Relaxed structures: Fm-3m NaF(100) on Fddd BaAu2P4(001)

8 cells of NaF(100) on 3 of BaAu2P4(001), with [01-1] along [100]; the film is strained by +3.8% and +1.4% in the plane and −0.7% along its normal. The learned potential PET-MAD placed the film on the substrate, for up to three pairs of terminations. DFT then relaxed up to 6 Å on each side of the interface, with the rest of the substrate held and the rest of the film rigid, and the same atoms of each slab alone.

The interface (30 Au, 15 Ba, 64 F, 64 Na and 60 P atoms), relaxed in r2SCAN+rVV10:
233
Lattice="-3.8524 5.2573 0 -8.8358 -10.5146 0 0 0 57.6" pbc="T T F"
Au -12.675 -5.269 6.711
Au -7.161 -5.269 6.711
Au -5.5 -0.011 6.711
P -8.963 -8.211 6.915
P -7.005 -7.589 6.893
P -7.302 -2.954 6.915
P -5.344 -2.332 6.893
P -5.641 2.303 6.915
P -3.683 2.926 6.893
Ba -9.919 -5.261 8.505
Ba -8.258 -0.003 8.505
Ba -2.744 -0.003 8.505
P -8.598 -8.806 10.258
P -7.407 -6.963 10.259
P -6.936 -3.549 10.258
P -5.746 -1.706 10.259
P -5.275 1.708 10.258
P -4.085 3.551 10.259
Au -10.759 -7.886 10.408
Au -9.098 -2.628 10.408
Au -3.584 -2.628 10.408
Au -9.931 -5.257 12.114
Au -4.418 -5.257 12.114
Au -2.757 0 12.114
P -8.245 -9.591 12.295
P -7.766 -6.182 12.295
P -6.584 -4.333 12.295
P -6.104 -0.924 12.295
P -4.923 0.924 12.295
P -4.443 4.333 12.295
Ba -9.101 -2.629 14.006
Ba -3.587 -2.629 14.006
Ba -1.926 2.629 14.006
P -8.234 -5.542 15.718
P -11.629 -4.972 15.718
P -6.115 -4.972 15.718
P -6.573 -0.285 15.718
P -1.059 -0.285 15.718
P -4.454 0.285 15.718
Au -8.005 -7.886 15.898
Au -6.344 -2.629 15.898
Au -4.683 2.629 15.898
Au -9.101 -2.629 17.58
Au -3.587 -2.629 17.58
Au -1.926 2.629 17.58
P -10.991 -5.542 17.761
P -5.477 -5.542 17.761
P -8.872 -4.972 17.761
P -3.816 -0.285 17.761
P -7.211 0.285 17.761
P -1.697 0.285 17.761
Ba -8.005 -7.886 19.472
Ba -6.344 -2.629 19.472
Ba -4.683 2.629 19.472
P -10.522 -6.181 21.183
P -9.34 -4.333 21.183
P -3.827 -4.333 21.183
P -8.861 -0.924 21.183
P -3.348 -0.924 21.183
P -2.166 0.924 21.183
Au -7.175 -5.257 21.364
Au -5.513 0 21.364
Au 0 0 21.364
Au -8.005 -7.886 23.046
Au -6.344 -2.629 23.046
Au -4.683 2.629 23.046
P -10.171 -6.962 23.226
P -9.692 -3.553 23.226
P -4.178 -3.553 23.226
P -8.51 -1.705 23.226
P -2.996 -1.705 23.226
P -2.517 1.704 23.226
Ba -7.175 -5.257 24.938
Ba -5.513 0 24.938
Ba 0 0 24.938
P -9.703 -7.601 26.649
P -10.16 -2.914 26.649
P -4.647 -2.914 26.649
P -8.042 -2.344 26.649
P -2.528 -2.344 26.649
P -2.985 2.344 26.649
Au -9.931 -5.257 26.829
Au -4.418 -5.257 26.829
Au -2.757 0 26.829
Au -7.176 -5.244 28.514
Au -5.521 -0.002 28.509
Au -0.048 0.037 28.512
P -9.091 -8.153 28.693
P -6.969 -7.579 28.696
P -7.417 -2.919 28.691
P -5.302 -2.336 28.695
P -5.787 2.32 28.681
P -3.692 2.961 28.693
Ba -9.964 -5.456 30.407
Ba -2.809 -0.359 30.467
Ba -8.272 -0.247 30.453
P -3.826 2.976 31.38
P -7.172 -7.494 31.608
P -5.574 -2.273 31.764
Au -1.641 2.235 31.968
Au -8.836 -3.025 32.145
P -4.987 1.419 32.142
Au -3.344 -3.005 32.164
P -8.301 -9.1 32.265
P -6.668 -3.942 32.3
Na -6.78 -7.283 35.038
F -9.075 -6.925 35.029
Na -11.38 -6.606 35.025
F -3.669 -3.006 35.001
F -8.315 -2.335 35
F -1.003 -1.014 35.021
Na -3.305 -0.674 35.035
F -5.619 -0.381 35.046
Na -9.439 -9.241 35.09
F -6.37 -4.984 35.094
Na -8.676 -4.658 35.083
F -10.956 -4.321 35.095
Na -5.985 -2.664 35.065
Na -7.915 -0.049 35.062
F -2.882 1.603 35.052
Na -5.185 1.941 35.062
F -9.434 -9.248 37.327
F -6.749 -7.279 37.31
Na -9.061 -6.946 37.308
F -11.369 -6.623 37.305
Na -6.364 -4.982 37.333
F -8.666 -4.644 37.326
Na -10.978 -4.324 37.331
Na -3.669 -3.004 37.303
F -5.981 -2.676 37.308
Na -8.299 -2.348 37.304
Na -0.983 -1.032 37.302
F -3.294 -0.709 37.297
Na -5.598 -0.375 37.311
F -7.905 -0.048 37.309
Na -2.904 1.597 37.315
F -5.217 1.925 37.308
Na -9.434 -9.252 39.585
Na -6.745 -7.281 39.581
F -9.053 -6.951 39.577
Na -11.362 -6.625 39.579
F -6.358 -4.98 39.585
Na -8.668 -4.651 39.587
F -10.977 -4.325 39.586
F -3.67 -3.009 39.572
Na -5.979 -2.679 39.58
F -8.287 -2.35 39.574
F -0.982 -1.038 39.574
Na -3.288 -0.709 39.576
F -5.595 -0.38 39.576
Na -7.903 -0.052 39.581
F -2.908 1.589 39.578
Na -5.214 1.921 39.579
F -9.434 -9.252 41.849
F -6.743 -7.28 41.849
Na -9.051 -6.952 41.849
F -11.36 -6.623 41.849
Na -6.361 -4.98 41.849
F -8.669 -4.652 41.849
Na -10.978 -4.323 41.849
Na -3.671 -3.009 41.849
F -5.979 -2.68 41.849
Na -8.287 -2.352 41.849
Na -0.98 -1.037 41.849
F -3.288 -0.709 41.849
Na -5.597 -0.38 41.849
F -7.905 -0.052 41.849
Na -2.906 1.591 41.849
F -5.215 1.92 41.849
Na -9.434 -9.252 44.106
Na -6.743 -7.28 44.106
F -9.051 -6.952 44.106
Na -11.36 -6.623 44.106
F -6.361 -4.98 44.106
Na -8.669 -4.652 44.106
F -10.978 -4.323 44.106
F -3.671 -3.009 44.106
Na -5.979 -2.68 44.106
F -8.287 -2.352 44.106
F -0.98 -1.037 44.106
Na -3.288 -0.709 44.106
F -5.597 -0.38 44.106
Na -7.905 -0.052 44.106
F -2.906 1.591 44.106
Na -5.215 1.92 44.106
F -9.434 -9.252 46.363
F -6.743 -7.28 46.363
Na -9.051 -6.952 46.363
F -11.36 -6.623 46.363
Na -6.361 -4.98 46.363
F -8.669 -4.652 46.363
Na -10.978 -4.323 46.363
Na -3.671 -3.009 46.363
F -5.979 -2.68 46.363
Na -8.287 -2.352 46.363
Na -0.98 -1.037 46.363
F -3.288 -0.709 46.363
Na -5.597 -0.38 46.363
F -7.905 -0.052 46.363
Na -2.906 1.591 46.363
F -5.215 1.92 46.363
Na -9.428 -9.248 48.637
Na -6.737 -7.277 48.637
F -9.047 -6.949 48.633
Na -11.354 -6.62 48.637
F -6.356 -4.977 48.633
Na -8.663 -4.648 48.637
F -10.973 -4.32 48.633
F -3.666 -3.006 48.633
Na -5.973 -2.677 48.637
F -8.282 -2.349 48.633
F -0.975 -1.034 48.633
Na -3.282 -0.705 48.637
F -5.592 -0.377 48.633
Na -7.899 -0.048 48.637
F -2.901 1.595 48.633
Na -5.208 1.924 48.637
F -9.433 -9.252 50.925
F -6.743 -7.281 50.925
Na -9.052 -6.953 50.894
F -11.36 -6.623 50.925
Na -6.361 -4.981 50.894
F -8.669 -4.652 50.925
Na -10.978 -4.324 50.894
Na -3.671 -3.01 50.894
F -5.979 -2.68 50.925
Na -8.287 -2.352 50.894
Na -0.98 -1.038 50.894
F -3.288 -0.709 50.925
Na -5.597 -0.381 50.894
F -7.905 -0.052 50.925
Na -2.906 1.591 50.894
F -5.214 1.92 50.925

The strained slab of Fm-3m NaF(100) alone (64 F and 64 Na atoms), relaxed in r2SCAN+rVV10:
128
Lattice="-3.8524 5.2573 0 -8.8358 -10.5146 0 0 0 30.24" pbc="T T F"
Na -9.43 -9.259 7.201
Na -6.741 -7.287 7.196
F -9.048 -6.958 7.166
Na -11.358 -6.627 7.198
F -6.356 -4.988 7.166
Na -8.662 -4.657 7.198
F -10.975 -4.329 7.164
F -3.668 -3.018 7.168
Na -5.974 -2.686 7.197
F -8.28 -2.357 7.167
F -0.977 -1.045 7.168
Na -3.284 -0.717 7.197
F -5.589 -0.385 7.165
Na -7.9 -0.059 7.196
F -2.905 1.584 7.167
Na -5.21 1.912 7.199
F -9.433 -9.258 9.461
F -6.743 -7.287 9.459
Na -9.052 -6.957 9.456
F -11.358 -6.629 9.459
Na -6.355 -4.987 9.455
F -8.669 -4.659 9.459
Na -10.975 -4.33 9.455
Na -3.668 -3.016 9.456
F -5.977 -2.687 9.46
Na -8.289 -2.359 9.455
Na -0.98 -1.046 9.458
F -3.286 -0.716 9.461
Na -5.597 -0.389 9.454
F -7.901 -0.06 9.459
Na -2.905 1.583 9.456
F -5.212 1.914 9.463
Na -9.43 -9.258 11.731
Na -6.741 -7.287 11.729
F -9.048 -6.958 11.73
Na -11.357 -6.632 11.729
F -6.358 -4.985 11.728
Na -8.667 -4.659 11.731
F -10.974 -4.33 11.728
F -3.67 -3.015 11.73
Na -5.977 -2.685 11.729
F -8.287 -2.357 11.73
F -0.977 -1.044 11.732
Na -3.286 -0.715 11.729
F -5.595 -0.385 11.729
Na -7.902 -0.059 11.73
F -2.901 1.584 11.731
Na -5.213 1.912 11.731
F -9.43 -9.257 14
F -6.74 -7.285 14
Na -9.048 -6.957 14
F -11.357 -6.628 14
Na -6.358 -4.985 14
F -8.666 -4.657 14
Na -10.974 -4.328 14
Na -3.667 -3.014 14
F -5.976 -2.685 14
Na -8.284 -2.357 14
Na -0.977 -1.042 14
F -3.285 -0.714 14
Na -5.593 -0.385 14
F -7.902 -0.057 14
Na -2.903 1.586 14
F -5.211 1.915 14
Na -9.43 -9.257 16.257
Na -6.74 -7.285 16.257
F -9.048 -6.957 16.257
Na -11.357 -6.628 16.257
F -6.358 -4.985 16.257
Na -8.666 -4.657 16.257
F -10.974 -4.328 16.257
F -3.667 -3.014 16.257
Na -5.976 -2.685 16.257
F -8.284 -2.357 16.257
F -0.977 -1.042 16.257
Na -3.285 -0.714 16.257
F -5.593 -0.385 16.257
Na -7.902 -0.057 16.257
F -2.903 1.586 16.257
Na -5.211 1.915 16.257
F -9.43 -9.257 18.514
F -6.74 -7.285 18.514
Na -9.048 -6.957 18.514
F -11.357 -6.628 18.514
Na -6.358 -4.985 18.514
F -8.666 -4.657 18.514
Na -10.974 -4.328 18.514
Na -3.667 -3.014 18.514
F -5.976 -2.685 18.514
Na -8.284 -2.357 18.514
Na -0.977 -1.042 18.514
F -3.285 -0.714 18.514
Na -5.593 -0.385 18.514
F -7.902 -0.057 18.514
Na -2.903 1.586 18.514
F -5.211 1.915 18.514
Na -9.424 -9.253 20.788
Na -6.734 -7.282 20.788
F -9.043 -6.954 20.784
Na -11.351 -6.624 20.788
F -6.353 -4.982 20.784
Na -8.66 -4.653 20.788
F -10.97 -4.325 20.784
F -3.662 -3.011 20.784
Na -5.97 -2.682 20.788
F -8.279 -2.353 20.784
F -0.972 -1.039 20.784
Na -3.279 -0.71 20.788
F -5.589 -0.382 20.784
Na -7.896 -0.053 20.788
F -2.898 1.589 20.784
Na -5.205 1.919 20.788
Na -9.048 -6.958 23.045
Na -6.358 -4.986 23.045
Na -10.975 -4.329 23.045
Na -3.667 -3.015 23.045
Na -8.284 -2.357 23.045
Na -0.977 -1.043 23.045
Na -5.594 -0.386 23.045
Na -2.903 1.585 23.045
F -9.43 -9.257 23.076
F -6.74 -7.286 23.076
F -11.356 -6.628 23.076
F -8.666 -4.657 23.076
F -5.975 -2.686 23.076
F -3.285 -0.714 23.076
F -7.902 -0.057 23.076
F -5.211 1.915 23.076
